Relaxed structures from a DFT study of a vacancy of O in Si2N2O (Cmc21)

They can include metastable forms, forms that only their symmetry keeps from distorting, and reference structures, such as a clean host or a free molecule. Many lattices were held, and may come from another functional. Learned potentials proposed many of the starting structures, and made any amorphous part.

A supercell with the defect (64 N, 31 O and 64 Si atoms, charge -1, net moment 1 μB), relaxed in HSE06:
159
Lattice="4.4423 8.2515 -9.7118 -4.4423 -8.2515 -9.7118 -13.327 -2.7505 0" pbc="T T T"
N -1.924 -0.687 -18.676
Si -11.67 -3.533 -16.995
Si -7.691 -0.826 -16.963
Si -1.53 -0.813 -17.003
Si -10.075 -0.823 -16.942
O -13.266 -3.783 -16.746
N -7.058 0.696 -16.263
N -11.142 -2.075 -16.236
N -6.635 -2.072 -16.236
N -2.433 -2.067 -16.244
N -1.966 0.679 -16.249
Si -10.453 -4.679 -14.57
Si -7.304 -4.679 -14.571
Si -11.672 -1.916 -14.605
Si -6.091 -1.908 -14.609
Si -2.893 -1.906 -14.593
Si -10.412 0.818 -14.579
Si -7.366 0.818 -14.579
Si -1.543 0.827 -14.591
O -4.486 -1.61 -14.463
O 0.049 1.106 -14.44
O -8.878 -4.382 -14.325
O -8.889 1.234 -14.183
N -10.847 -6.182 -13.811
N -11.351 -3.425 -13.812
N -6.402 -3.423 -13.816
N -2.514 -3.412 -13.818
N -10.845 -0.66 -13.786
N -6.934 -0.662 -13.788
N -1.972 -0.667 -13.817
N -6.386 2.052 -13.829
N -2.444 2.077 -13.814
Si -1.577 -0.826 -12.15
Si -6.013 1.916 -12.159
Si -2.856 1.924 -12.15
Si 1.571 4.674 -12.154
Si -10.46 -6.328 -12.14
Si -7.303 -6.33 -12.141
Si -11.746 -3.572 -12.149
Si -6.022 -3.569 -12.147
Si -2.872 -3.572 -12.141
Si -10.463 -0.815 -12.131
Si -7.316 -0.819 -12.132
Si -1.575 4.686 -12.135
O -8.881 -6.643 -11.914
O -13.326 -3.891 -11.93
O -4.448 -3.882 -11.905
O -8.889 -1.134 -11.875
O -4.432 1.603 -11.928
O -0.003 4.361 -11.903
N -15.283 -7.566 -11.387
N -11.376 -7.569 -11.387
N -10.831 -4.818 -11.385
N -6.929 -4.822 -11.386
N -11.377 -2.07 -11.38
N -6.402 -2.071 -11.378
N -2.497 -2.064 -11.387
N -10.843 0.689 -11.374
N -6.93 0.684 -11.374
N -1.941 0.68 -11.387
N -6.386 3.423 -11.392
N -2.489 3.43 -11.389
N 1.942 6.184 -11.386
Si -16.146 -10.142 -9.681
Si -14.893 -7.435 -9.706
Si -11.764 -7.432 -9.708
Si -5.987 -7.422 -9.711
Si -10.454 -4.681 -9.711
Si -7.304 -4.679 -9.713
Si -11.749 -1.928 -9.711
Si -6.018 -1.926 -9.71
Si -2.871 -1.929 -9.711
Si -10.473 0.837 -9.706
Si -7.32 0.829 -9.709
Si -1.57 0.822 -9.714
Si -6.014 3.571 -9.72
Si -2.861 3.577 -9.718
Si 1.554 6.34 -9.714
Si -1.612 6.367 -9.685
O -4.415 -7.097 -9.463
O -13.328 -7.037 -9.509
O -8.878 -4.355 -9.477
O -4.446 -1.596 -9.478
O 0.003 1.136 -9.47
O -8.896 1.15 -9.463
O -4.438 3.869 -9.479
O -0.018 6.67 -9.468
N -10.831 -6.184 -8.964
N -6.937 -6.19 -8.959
N -11.369 -3.432 -8.954
N -6.378 -3.438 -8.955
N -2.504 -3.436 -8.965
N -10.841 -0.676 -8.954
N -6.947 -0.685 -8.955
N -1.95 -0.683 -8.959
N -6.397 2.068 -8.956
N -2.482 2.069 -8.96
N -6.907 4.825 -8.964
N -1.964 4.83 -8.964
N 1.918 4.824 -8.956
N -15.199 -8.93 -8.932
N -11.444 -8.926 -8.938
Si -10.499 -6.361 -7.285
Si -7.338 -6.339 -7.288
Si -11.748 -3.587 -7.284
Si -5.997 -3.593 -7.282
Si -2.837 -3.609 -7.286
Si -10.476 -0.821 -7.281
Si -7.316 -0.832 -7.282
Si -1.575 -0.838 -7.287
Si -6.012 1.916 -7.288
Si -2.862 1.916 -7.29
Si -1.65 4.726 -7.282
Si 1.541 4.701 -7.284
O -13.325 -3.898 -7.053
O -4.437 1.587 -7.063
O -8.912 -6.665 -7.043
O -4.423 -3.917 -7.031
O -8.897 -1.12 -7.035
O -0.051 4.499 -7.019
N -15.164 -7.55 -6.551
N -10.829 -4.827 -6.532
N -6.94 -4.828 -6.535
N -11.377 -2.077 -6.527
N -6.394 -2.08 -6.532
N -2.5 -2.075 -6.537
N -10.893 0.68 -6.529
N -6.931 0.673 -6.528
N -1.946 0.672 -6.53
N -6.38 3.417 -6.529
N -2.49 3.417 -6.531
Si -10.455 -4.692 -4.86
Si -7.3 -4.676 -4.859
Si -11.748 -1.931 -4.854
Si -6.018 -1.919 -4.859
Si -2.87 -1.938 -4.864
Si -10.486 0.838 -4.862
Si -7.323 0.828 -4.86
Si -1.572 0.816 -4.858
O -8.876 -4.379 -4.615
O -4.445 -1.599 -4.625
O -8.903 1.148 -4.649
O 0.003 1.129 -4.62
N -11.361 -3.433 -4.096
N -6.394 -3.424 -4.099
N -2.506 -3.445 -4.116
N -10.846 -0.672 -4.101
N -6.943 -0.678 -4.104
N -1.953 -0.688 -4.101
N -2.479 2.067 -4.1
Si -11.746 -3.573 -2.422
Si -10.465 -0.822 -2.426
Si -7.312 -0.824 -2.426
Si -1.57 -0.831 -2.43
O -13.323 -3.896 -2.195
O -8.888 -1.136 -2.206
N -11.372 -2.067 -1.663
N -6.396 -2.063 -1.665
N -1.937 0.681 -1.671
